Relaxed structures: amorphous Hf79Zr11Lu10 oxide

A learned potential made each cell by melting and quenching, and DFT then relaxed it at 0 K.

A cell of the glass, with its volume free (Hf27Lu4O68Zr4), relaxed in r2SCAN+rVV10:
103
Lattice="10.8239 0 0 0 10.8239 0 0 0 10.8239" pbc="T T T"
O 7.165 2.057 0.244
O 5.483 9.331 0.212
O 2.473 5.145 0.275
Hf 6.145 5.791 0.433
O 0.514 7.023 0.386
Hf 10.029 0.238 0.47
Hf 2.557 7.179 0.526
O 8.426 9.84 0.63
O 4.457 1.484 0.704
Lu 8.643 3.638 0.766
O 4.922 4.127 0.843
O 10.531 4.574 1.244
Hf 4.065 10.359 1.205
O 1.904 2.752 1.272
O 9.824 1.968 1.54
O 2.726 8.836 1.631
O 9.073 7.403 1.675
Hf 7.065 8.752 1.67
Hf 5.884 2.469 1.852
O 0.233 10.261 1.891
Hf 3.171 4.321 2.011
O 7.049 4.269 2.126
O 6.268 6.894 2.09
Hf 10.777 6.412 2.312
O 2.03 6.192 2.502
O 5.721 10.154 2.45
Zr 0.284 3.044 2.747
O 3.19 0.222 2.907
O 4.336 2.72 3.072
O 4.37 5.444 3.202
Zr 1.565 9.773 3.254
O 7.819 9.232 3.546
O 6.908 1.57 3.572
O 0.192 8.005 3.587
O 1.035 1.322 3.675
O 2.077 3.641 3.726
O 10.453 4.914 3.693
Hf 6.308 5.464 3.735
Hf 3.06 1.798 4.267
O 2.83 8.41 4.269
Hf 6.359 10.526 4.351
O 9.812 2.576 4.539
Lu 3.008 6.317 4.625
O 7.641 6.757 4.581
Zr 9.253 8.206 4.609
O 6.641 3.852 4.854
O 4.573 0.477 5.326
O 10.106 10.044 5.274
O 2.014 10.727 5.266
Hf 7.863 2.24 5.393
O 5.433 8.929 5.354
Hf 0.195 0.996 5.52
O 5.21 6.106 5.491
Hf 10.432 4.407 5.686
O 7.605 0.197 5.808
O 10.131 6.533 5.842
Hf 3.485 9.406 5.868
O 1.653 5.242 6.012
O 3.583 2.715 6.159
Hf 6.581 7.466 6.221
O 8.28 8.566 6.38
O 0.849 2.746 6.532
O 8.591 3.968 6.527
O 9.359 1.473 6.813
O 2.755 7.657 6.778
Lu 5.93 4.315 6.87
O 6.365 2.129 6.982
Hf 4.562 1.19 7.334
Hf 9.283 10.119 7.319
Zr 0.578 6.849 7.365
Hf 2.455 3.939 7.465
O 0.493 0.326 7.57
O 7.119 6.067 7.558
O 0.145 8.767 7.638
O 3.277 10.411 7.672
O 10.617 4.742 7.764
O 4.146 5.051 7.768
O 5.372 8.108 7.937
Hf 10.636 2.13 8.423
Hf 8.584 5.005 8.444
Hf 3.736 6.9 8.455
O 1.938 5.822 8.579
O 6 0.254 8.733
O 3.774 2.38 8.721
O 6.955 3.733 8.75
O 8.347 9.112 8.845
Hf 1.506 9.967 8.983
Hf 7.27 1.81 9.086
O 1.479 3.222 9.14
O 9.873 6.598 9.074
O 9.043 0.821 9.162
Hf 6.411 9.115 9.314
O 2.453 8.177 9.524
O 9.503 3.396 9.592
O 0.73 1.06 9.997
Lu 0.543 4.987 10.069
O 10.746 9.443 10.154
Hf 2.684 1.938 10.422
O 4.492 6.71 10.394
O 2.844 10.745 10.384
O 7.908 5.305 10.462
Hf 9.375 7.984 10.5
O 7.222 7.668 10.584

A cell of the glass, with its volume free (Hf27Lu4O66Zr3), relaxed in r2SCAN+rVV10:
100
Lattice="10.7946 0 0 0 10.7946 0 0 0 10.7946" pbc="T T T"
O 8.156 7.681 0.022
O 7.635 5.234 0.063
Hf 6.266 6.849 0.092
Zr 6.575 10.541 0.521
O 10.286 5.204 0.603
O 1.573 2.451 0.743
O 5.502 8.753 0.706
Hf 9.769 8.876 0.666
O 2.819 10.102 0.755
O 9.624 2.782 0.901
Hf 3.438 3.632 0.904
Lu 1.301 6.417 0.997
O 0.039 0.248 1.494
O 5.041 0.507 1.685
Hf 8.629 4.408 1.689
O 6.886 3.369 1.783
O 7.531 0.782 2.044
O 3.076 5.375 2.024
O 0.402 8.12 1.953
O 5.978 6.65 2.124
O 8.504 8.866 2.368
Hf 0.032 2.088 2.488
O 4.23 2.961 2.624
Hf 6.02 1.852 2.885
O 3.148 7.987 2.894
Hf 3.964 9.955 2.913
O 8.398 5.971 3.037
O 9.876 3.812 3.24
Hf 4.3 6.411 3.258
O 1.671 2.555 3.421
O 5.861 9.316 3.407
Hf 7.284 7.677 3.564
Lu 8.609 10.627 3.618
Hf 1.159 8.352 3.774
O 1.962 10.24 3.794
O 4.545 0.748 4.105
O 10.242 1.089 4.146
O 0.509 6.274 4.135
Hf 3.298 2.34 4.452
O 7.072 1.185 4.643
Hf 9.502 5.251 4.625
O 10.363 9.281 4.63
O 5.78 6.91 4.718
O 3.58 5.582 4.952
O 5.131 3.055 5.146
O 7.739 9.304 5.117
O 4.023 9.376 5.185
Hf 0.805 0.22 5.426
O 8.412 6.919 5.501
Hf 5.844 10.196 5.472
O 8.645 3.634 5.615
O 2.031 7.751 5.555
Hf 1.685 5.739 5.785
O 2.546 3.675 5.939
O 2.582 1.096 5.957
Zr 6.929 2.603 6.271
O 6.539 4.769 6.338
O 10.702 4.958 6.261
Hf 9.374 8.773 6.459
Hf 4.533 4.414 6.566
O 0.269 1.784 6.703
Hf 6.661 6.725 6.712
Hf 3.748 8.132 6.698
O 5.645 0.811 6.939
O 5.77 8.621 6.86
O 0.392 9.698 6.928
Zr 9.885 3.341 7.274
O 4.644 6.284 7.313
Hf 2.072 2.395 7.545
O 8.354 2.017 7.638
O 2.128 6.452 7.689
O 8.583 10.031 7.727
O 9.853 7.36 7.818
O 5.833 3.108 8.045
O 3.474 3.929 8.238
O 3.053 9.105 8.266
O 0.858 3.71 8.367
O 7.265 6.538 8.599
Lu 0.952 8.25 8.59
Hf 4.903 1.331 8.803
O 2.817 1.163 8.965
O 9.329 4.304 9.044
Hf 8.861 0.628 9.08
Hf 3.417 5.803 9.231
O 10.608 1.617 9.531
Hf 9.057 6.307 9.519
O 4.835 7.298 9.546
O 5.23 10.38 9.627
O 7.001 1.365 9.868
O 0.248 9.824 9.927
Lu 6.482 3.518 10.195
Hf 3.879 8.975 10.183
Hf 0.189 3.591 10.293
O 2.453 7.4 10.273
O 10.634 7.377 10.281
O 4.616 2.462 10.545
O 2.049 4.739 10.465
Hf 1.318 0.468 10.75
O 4.844 5.026 10.656
O 8.497 10.262 10.67

A cell of the glass, with its volume free (Hf27Lu2O65Zr4), relaxed in r2SCAN+rVV10:
98
Lattice="10.5431 0 0 0 10.5431 0 0 0 10.5431" pbc="T T T"
O 9.685 9.607 0.016
Hf 6.183 4.469 0.226
Hf 10.053 6.528 0.347
Hf 2.664 7.779 0.425
Hf 8.179 1.086 0.477
Zr 6.117 8.536 0.491
O 1.845 9.706 0.534
O 1.79 3.311 0.641
O 3.427 1.352 0.757
O 9.85 4.623 0.804
O 9.969 1.999 1.018
O 6.769 2.338 1.036
O 4.451 3.677 1.019
Hf 1.456 1.091 1.176
O 2.695 5.971 1.476
O 5.578 10.15 1.722
O 8.728 7.282 1.777
O 0.749 7.603 1.761
Hf 4.99 1.608 1.952
O 6.832 5.061 1.964
O 8.233 10.349 2.092
O 3.38 8.289 2.242
Hf 9.805 9.013 2.177
Hf 2.83 4.093 2.378
O 6.125 7.787 2.382
Hf 10.146 3.508 2.485
O 0.522 10.531 2.801
O 1.369 2.387 2.867
O 1.03 4.975 3.204
Zr 7.299 6.368 3.245
O 8.756 2.187 3.28
O 4.12 2.875 3.34
Hf 2.161 6.961 3.295
O 4.119 0.393 3.501
Hf 4.84 9.025 3.457
O 8.934 4.935 3.565
O 3.464 5.482 3.918
Hf 7.888 0.367 3.967
O 8.985 8.906 4.09
O 6.473 1.902 4.163
Hf 0.713 1.204 4.482
O 6.416 4.806 4.573
O 0.468 7.214 4.59
O 3.362 8.069 4.644
Hf 7.867 3.468 4.704
O 6.365 9.833 4.733
O 10.355 3.181 4.812
O 5.971 7.288 4.873
Hf 10.487 5.241 5.039
Zr 4.439 1.676 5.093
O 2.327 2.008 5.293
O 9.425 0.526 5.354
O 1.257 9.944 5.45
Hf 4.714 5.597 5.499
Hf 10.209 8.78 5.799
O 3.752 0.016 6.114
O 4.248 3.728 6.214
O 8.849 5.217 6.2
O 1.381 5.015 6.391
Zr 6.63 8.58 6.39
Hf 2.846 8.789 6.441
O 7.831 2.748 6.562
O 5.566 1.456 6.792
Hf 1.978 3.12 6.906
O 3.515 6.56 6.948
O 8.625 7.833 6.865
O 1.063 7.83 7.056
O 6.15 5.727 7.21
Hf 8.992 1.304 7.289
O 4.834 8.702 7.314
O 7.548 10.237 7.315
O 0.188 2.362 7.399
Lu 5.966 3.333 7.734
O 10.037 9.945 7.792
Hf 8.192 5.931 7.998
Hf 4.464 0.393 8.071
O 3.062 1.879 8.089
Hf 1.567 6.151 8.166
O 2.683 9.73 8.317
O 6.759 7.854 8.481
Hf 4.913 6.771 8.622
O 1.986 4.112 8.743
O 10.217 5.421 8.785
Hf 8.44 9.06 8.85
O 4.733 4.504 9.135
O 8.728 1.764 9.203
O 7.499 4.391 9.155
O 5.209 1.891 9.322
Hf 0.963 9.826 9.264
O 3.081 6.509 9.429
Lu 10.54 3.244 9.644
O 8.684 7.201 9.64
O 1.012 1.207 9.732
O 0.911 7.598 9.706
Hf 3.431 3.023 9.827
O 4.422 8.573 10.068
O 7.167 10.043 10.075
O 5.869 6.447 10.461

A cell of the glass, with its volume free (Hf26Lu4O66Zr4), relaxed in r2SCAN+rVV10:
100
Lattice="10.7531 0 0 0 10.7531 0 0 0 10.7531" pbc="T T T"
Zr 6.472 7.005 0.196
Hf 4.717 9.927 0.25
O 8.844 2.815 0.423
Hf 5.473 3.717 0.7
O 0.158 8.419 0.842
O 1.346 10.746 0.78
O 4.588 7.804 0.98
Hf 10.367 3.947 1.124
O 6.287 1.979 1.32
O 6.771 5.154 1.294
O 1.965 6.269 1.382
O 3.965 0.625 1.459
Lu 2.158 1.824 1.458
O 9.968 6.026 1.559
Hf 10.382 10.492 1.726
O 3.858 3.331 1.853
O 7.617 7.628 1.979
O 10.218 1.724 2.209
O 8.275 0.004 2.339
Hf 8.093 2.087 2.29
O 5.619 9.739 2.331
O 1.161 3.555 2.64
Hf 0.511 7.387 2.675
O 8.942 3.949 2.76
Zr 2.834 4.953 2.769
Hf 8.184 5.829 2.814
O 2.249 8.46 2.945
O 4.515 6.157 2.987
Zr 5.173 1.109 3.12
Hf 4.247 8.215 3.16
O 1.522 0.89 3.341
Zr 7.385 9.207 3.276
O 10.592 9.262 3.293
O 6.617 2.54 3.699
O 1.321 5.906 3.839
O 9.567 6.781 4.009
Hf 0.163 2.323 4.135
O 3.727 9.978 4.194
O 7.016 5.204 4.343
O 6.041 7.938 4.321
O 8.874 1.877 4.422
Hf 1.606 9.919 4.376
O 4.06 1.782 4.638
O 3.576 4.456 4.592
O 6.24 10.687 4.737
Hf 5.134 5.84 5.014
O 3.687 7.264 5.149
O 10.016 4.056 5.187
O 8.281 9.268 5.205
O 10.632 0.455 5.273
Hf 7.913 3.574 5.289
Hf 0.066 5.88 5.42
O 0.971 8.151 5.49
O 1.472 2.6 5.78
Hf 8.312 0.469 5.873
Hf 4.354 0.09 5.971
Hf 3.427 3.147 6.099
O 2.325 0.031 6.191
Hf 6.465 8.671 6.292
O 7.291 2.088 6.514
O 4.985 4.47 6.618
O 6.256 6.706 6.598
O 1.658 5.816 6.689
Hf 2.68 7.649 6.881
O 4.5 9.03 6.85
Hf 0.725 1.069 7.038
O 7.907 4.513 7.025
Lu 10.159 8.598 7.002
O 4.484 1.715 7.159
O 9.839 6.409 7.189
O 6.75 10.514 7.297
O 9.571 10.745 7.441
O 7.96 8.272 7.627
O 10.54 2.703 7.936
Hf 7.783 6.222 7.922
O 1.465 8.92 7.889
O 2.858 3.787 8.092
Hf 6.191 1.622 8.369
Lu 0.866 4.607 8.374
O 3.627 6.712 8.465
Hf 4.533 4.877 8.552
O 0.931 0.655 8.982
O 7.988 1.335 9.169
O 6.17 5.981 9.189
O 10.055 8.596 9.185
Lu 8.106 9.849 9.21
O 5.568 3.281 9.471
O 1.268 6.613 9.527
O 5.228 0.377 9.556
Hf 9.91 1.819 9.675
Hf 1.023 9.61 9.815
O 8.27 6.848 9.941
O 10.194 4.857 10.018
O 2.982 9.02 10.24
Hf 10.198 6.88 10.382
O 6.525 8.977 10.432
Hf 3.009 6.944 10.508
O 9.683 10.698 10.572
O 0.791 2.769 10.723
O 4.148 5.23 10.655

A cell of the glass, with its volume free (Hf27Lu4O66Zr3), relaxed in r2SCAN+rVV10:
100
Lattice="10.8107 0 0 0 10.8107 0 0 0 10.8107" pbc="T T T"
O 10.275 0.438 0.018
O 1.918 0.92 0.03
O 0.605 6.871 0.045
O 1.198 3.39 0.139
O 5.255 9.643 0.148
Hf 9.038 9.616 0.15
O 4.429 1.252 0.228
O 7.476 0.259 0.423
Hf 7.761 2.347 0.599
O 5.707 6.995 0.567
O 3.257 6.061 0.702
O 3.655 3.581 0.778
O 6.52 3.876 0.873
Hf 3.287 10.466 0.894
O 2.881 8.52 1.29
Hf 0.424 1.528 1.474
O 10.448 9.018 1.538
O 9.471 2.733 1.626
Zr 2.04 4.614 1.721
O 7.799 8.926 1.831
O 0.047 4.958 1.883
Hf 10.609 6.941 1.909
O 8.743 6.36 2.185
Hf 6.939 7.093 2.207
Hf 6.332 10.307 2.246
O 1.783 0.116 2.346
O 6.653 1.666 2.429
Lu 5.001 3.193 2.466
Hf 3.895 7.17 2.45
O 5.371 5.663 2.621
O 4.339 10.619 2.595
O 1.174 2.936 2.827
O 1.773 6.588 2.815
O 5.458 8.401 2.813
O 10.251 0.793 3.152
Hf 10.085 3.771 3.351
O 3.257 4.35 3.355
Hf 0.32 9.831 3.385
O 10.526 7.854 3.828
O 3.936 1.92 3.979
O 2.112 9.098 4.195
O 6.702 10.588 4.217
Hf 3.301 0.02 4.377
O 8.696 2.799 4.362
O 5.967 3.711 4.426
O 3.812 6.838 4.435
O 7.075 6.762 4.397
O 9.974 5.46 4.511
Zr 6.959 1.866 4.586
Hf 2.385 3.053 4.718
Hf 5.427 5.609 4.727
Hf 1.675 7.208 4.85
O 1.742 1.083 5.062
Hf 8.953 7.189 5.088
O 0.328 3.312 5.185
O 10.429 10.014 5.289
Lu 10.254 1.329 5.527
O 1.819 5.287 5.618
O 4.156 9.92 5.977
O 8.141 1.032 6.102
O 5.649 1.453 6.208
O 0.019 7.359 6.31
Hf 10.69 4.933 6.406
O 8.327 8.678 6.374
Lu 6.52 10.159 6.4
O 3.252 3.387 6.495
O 4.95 5.249 6.642
O 8.755 5.912 6.683
O 2.704 7.418 6.66
Hf 10.188 9.222 7.144
Hf 5.019 2.943 7.332
O 7.058 3.446 7.442
Hf 3.039 5.46 7.392
O 9.717 3.474 7.47
O 1.409 9.852 7.456
Hf 3.253 9.065 7.593
O 10.08 0.574 7.705
Hf 8.255 1.774 8.083
O 1.123 4.988 8.132
Hf 7.947 5.068 8.243
O 5.217 9.395 8.311
O 7.312 0.022 8.36
O 4.238 1.44 8.531
O 1.3 2.114 8.732
O 3.917 4.109 8.928
O 3.61 7.06 8.919
O 6.376 6.003 9.018
Hf 0.776 0.158 9.175
O 10.264 9.268 9.22
Hf 10.744 3.734 9.365
Hf 5.715 0.377 9.621
O 6.675 2.179 9.57
O 9.347 5.16 9.575
Zr 6.006 7.967 9.642
O 2.525 9.542 9.691
O 9.163 2.478 9.789
O 7.831 8.394 9.899
Hf 3.03 2.457 9.957
Hf 2.329 7.575 10.429
Lu 5.077 5.04 10.603

A cell of the glass, with its volume free (Hf27Lu2O65Zr4), relaxed in r2SCAN+rVV10:
98
Lattice="10.7573 0 0 0 10.7573 0 0 0 10.7573" pbc="T T T"
O 10.464 5.776 0.117
O 4.256 0.928 0.203
Hf 2.244 2.105 0.16
O 2.225 9.878 0.246
Hf 9.941 7.681 0.513
O 0.392 1.152 0.634
O 3.617 5.321 0.889
O 7.409 5.456 1.015
O 8.431 1.984 1.09
Hf 5.273 6.645 1.087
O 3.722 7.984 1.23
Hf 1.474 5.427 1.355
O 1.005 7.34 1.483
Hf 7.066 3.485 1.654
O 5.096 10.007 1.919
Hf 9.685 0.554 2.031
O 2.817 2.615 2.029
Hf 2.038 8.959 2.087
O 0.012 9.504 2.079
O 5.428 2.671 2.339
O 0.251 4.336 2.349
O 9.093 7.497 2.375
Zr 4.279 1.006 2.518
O 5.625 5.175 2.636
O 6.371 7.611 2.581
O 8.103 10.452 2.78
O 2.467 0.047 2.995
Zr 3.919 4.113 3.082
O 2.524 5.561 3.15
O 8.261 4.042 3.175
Zr 7.768 6.135 3.171
Hf 6.507 9.491 3.321
O 10.379 1.852 3.42
O 1.667 8.145 3.917
O 5.651 0.565 3.964
Hf 10.182 3.934 4.022
Zr 10.317 8.288 3.972
Hf 1.4 1.254 4.308
O 9.79 6.032 4.338
O 3.47 2.077 4.408
O 0.142 10.284 4.554
O 8.445 8.659 4.827
O 1.177 3.269 4.926
Lu 2.842 6.746 5.001
O 3.944 4.63 5.068
O 7.12 5.923 5.053
O 5.934 9.072 5.228
Hf 4.945 1.399 5.66
O 6.18 3.123 5.669
O 8.934 0.648 6.005
O 9.156 3.837 5.957
O 4.782 6.896 6.03
O 3.849 10.445 6.036
O 10.666 8.173 6.179
O 1.354 0.928 6.304
Hf 5.653 5.132 6.253
O 1.575 5.754 6.323
Lu 8.925 6.034 6.328
Hf 7.576 9.702 6.337
Hf 7.897 2.332 6.413
Hf 2.338 3.986 6.462
Hf 10.521 10.265 6.543
O 6.541 0.635 6.577
Hf 4.671 8.727 6.838
O 2.735 8.094 6.899
O 4.212 1.752 7.634
O 4.121 4.599 7.627
Hf 2.732 0.238 7.683
O 7.157 5.409 7.672
O 6.475 8.738 7.813
O 8.913 9.417 7.832
Hf 1.044 7.538 7.877
O 1.295 3.535 8.014
O 10.236 6.127 8.014
O 1.097 9.751 8.006
O 7.227 2.456 8.236
O 4.064 9.749 8.693
O 9.887 0.959 8.838
O 1.968 6.123 9.125
Hf 0.164 4.691 9.205
O 1.883 1.054 9.266
Hf 5.397 1.904 9.357
O 9.055 3.885 9.521
Hf 7.581 9.152 9.528
Hf 3.583 4.987 9.552
Hf 7.483 5.348 9.67
O 0.334 8.311 9.721
O 6.84 0.402 9.775
Hf 8.465 1.897 9.79
O 3.857 3.072 9.927
O 5.451 5.843 9.901
O 8.283 7.234 9.944
Hf 0.384 10.395 9.901
O 6.579 3.284 10.407
O 1.584 3.968 10.597
O 5.951 8.429 10.603
Hf 4.294 9.603 10.745
O 9.191 9.8 10.754
